Relaxed surfaces of ZnInGaGeN4 (I-4)

Miller indices refer to the conventional cell with roughly a = 4.6 Å, c = 9.3 Å. A slab's termination, or an adsorbate's site, needn't be the most stable one. Unless it was free, the lattice is the bulk crystal's, which may come from another functional.

A (102) slab (7 Ga, 7 Ge, 7 In, 28 N and 7 Zn atoms), relaxed in r2SCAN with the first 24 atoms held:
56
Lattice="4.5517 0 0 0 13.1494 0 0 0 24.4387" pbc="T T F"
N 3.42 5.166 10.455
In 0 0.272 10.605
Ga 0 3.56 10.605
Zn 0 6.847 10.605
Ge 0 10.134 10.605
N 3.408 11.626 10.573
N 3.331 2.015 10.691
N 3.496 8.581 10.7
N 1.144 10.165 12.097
Ge 2.276 1.984 12.247
N 1.132 3.476 12.216
In 2.276 5.271 12.247
Ga 2.276 8.559 12.247
Zn 2.276 11.846 12.247
N 1.22 0.431 12.342
N 1.056 7.014 12.333
N 3.42 2.015 13.739
Ga 0 0.408 13.889
Zn 0 3.696 13.889
Ge 0 6.983 13.889
N 3.408 8.475 13.858
In 0 10.27 13.889
N 3.496 5.43 13.984
N 3.331 12.013 13.975
N 3.484 1.653 7.229
N 3.614 8.369 7.18
In 4.408 3.461 7.389
N 3.285 5.2 7.385
N 3.409 11.772 7.372
Zn 4.336 10.087 7.462
Ge 4.321 0.123 7.583
Ga 4.348 6.76 7.58
N 1.179 0.186 8.793
In 2.292 8.46 8.85
Zn 2.274 1.866 8.913
N 1.177 6.626 8.932
Ga 2.257 11.694 8.938
N 1.224 3.578 9.023
Ge 2.274 5.13 8.954
N 1.063 10.187 9.049
N 1.145 7.019 15.412
N 1.131 0.314 15.497
Ga 2.27 5.456 15.52
In 2.278 2.071 15.603
N 1.143 3.877 15.605
Zn 2.296 8.7 15.617
Ge 2.269 11.977 15.572
N 1.226 10.418 15.653
Ge 4.357 3.813 16.866
Ga 4.31 10.422 16.949
Zn 4.355 0.451 17.001
N 3.382 5.294 17.147
In 4.403 7.126 17.133
N 3.324 12 17.074
N 3.676 2.234 17.238
N 3.409 8.865 17.328

A (100) slab (5 Ga, 5 Ge, 5 In, 20 N and 5 Zn atoms), relaxed in r2SCAN:
40
Lattice="4.5517 0 0 0 9.4886 0 0 0 25.7314" pbc="T T F"
N 1.895 4.697 5.227
N 1.93 4.647 6.322
In 2.114 9.409 8.101
Ge 4.528 2.126 8.319
Zn 2.628 4.128 8.445
Ga 4.154 7.359 8.445
N 1.243 3.139 9.404
N 3.283 5.789 9.364
N 3.459 1.027 9.489
N 1.15 7.926 9.5
In 0.033 4.487 10.543
Ga 2.301 2.058 10.645
Ge 2.222 6.838 10.574
Zn 4.528 9.235 10.576
N 3.417 7.858 11.626
N 1.049 1.026 11.747
N 1.209 5.778 11.731
N 3.436 3.176 11.802
Ge 0 2.107 12.866
Zn 2.276 4.462 12.866
Ga 0 6.829 12.866
In 2.276 9.178 12.866
N 1.116 3.176 13.929
N 3.503 1.026 13.985
N 3.343 5.778 14.001
N 1.135 7.858 14.105
Ga 2.25 2.058 15.087
In 4.519 4.487 15.188
Ge 2.33 6.838 15.158
Zn 0.024 9.235 15.156
N 1.093 1.027 16.243
N 3.402 7.926 16.231
N 3.309 3.139 16.328
N 1.269 5.789 16.368
Zn 1.924 4.128 17.286
Ga 0.398 7.359 17.287
Ge 0.023 2.126 17.412
In 2.438 9.409 17.631
N 2.622 4.647 19.41
N 2.657 4.697 20.504

A (110) slab (4 Ga, 4 Ge, 4 In, 16 N and 4 Zn atoms), relaxed in r2SCAN with the first 16 atoms held:
32
Lattice="5.733 0 0 -2.1191 5.327 0 0 0 25.7215" pbc="T T F"
N 2.927 1.969 10.389
Ga 2.867 0 10.451
Ge -1.06 2.663 10.451
N -1.06 4.543 10.514
N -0.221 2.019 12.006
Zn 0 0 12.06
In 1.807 2.663 12.06
N 1.656 4.786 12.114
N -0.999 4.632 13.607
Ge 2.867 0 13.67
N 2.867 1.879 13.732
Ga -1.06 2.663 13.67
N 1.585 4.683 15.225
In 0 0 15.279
N -0.151 2.123 15.333
Zn 1.807 2.663 15.279
N 2.896 1.862 7.127
N -0.966 4.595 7.078
Ge 2.73 0.098 7.411
Ga 4.508 2.76 7.445
In 0.003 0.001 8.811
Zn 1.817 2.647 8.777
N 1.609 4.654 8.762
N -0.128 2.111 8.881
N 2.932 1.962 16.863
Ge -1.046 2.652 16.941
N -1.052 4.539 16.978
Ga 0.755 5.323 16.967
Zn 5.559 0.076 18.28
N -0.19 1.979 18.403
In 1.703 2.776 18.415
N 1.668 4.806 18.547

A (112) slab (4 Ga, 4 Ge, 4 In, 16 N and 4 Zn atoms), relaxed in r2SCAN with the first 12 atoms held:
32
Lattice="5.733 0 0 0 6.4371 0 0 0 24.9046" pbc="T T F"
Zn 2.119 0 10.528
Ga 4.986 1.609 10.528
In 2.119 3.219 10.528
Ge 4.986 4.828 10.528
N 4.986 4.765 12.408
N 2.341 0.054 12.548
N 4.925 1.672 12.497
N 2.27 3.165 12.651
In 0.312 0 13.192
Ge 3.179 1.609 13.192
Zn 0.312 3.219 13.192
Ga 3.179 4.828 13.192
N 0.433 0.039 7.198
N 2.911 1.748 7.299
N 0.314 3.163 7.273
In 4.14 0.184 7.735
Ge 1.187 1.636 7.864
Zn 4.22 3.015 7.867
Ga 0.793 4.808 7.946
N 1.053 1.546 9.795
N 4.147 3.292 9.883
N 1.002 4.892 9.879
N 4.069 6.354 9.917
N 3.223 1.533 15.036
N 3.147 4.929 15.084
N 0.317 3.271 15.197
N 0.544 6.377 15.643
Zn 4.313 6.424 15.578
Ga 1.469 1.787 15.925
Ge 1.479 4.615 15.92
In 4.085 3.245 16.054
N 2.182 3.275 17.122
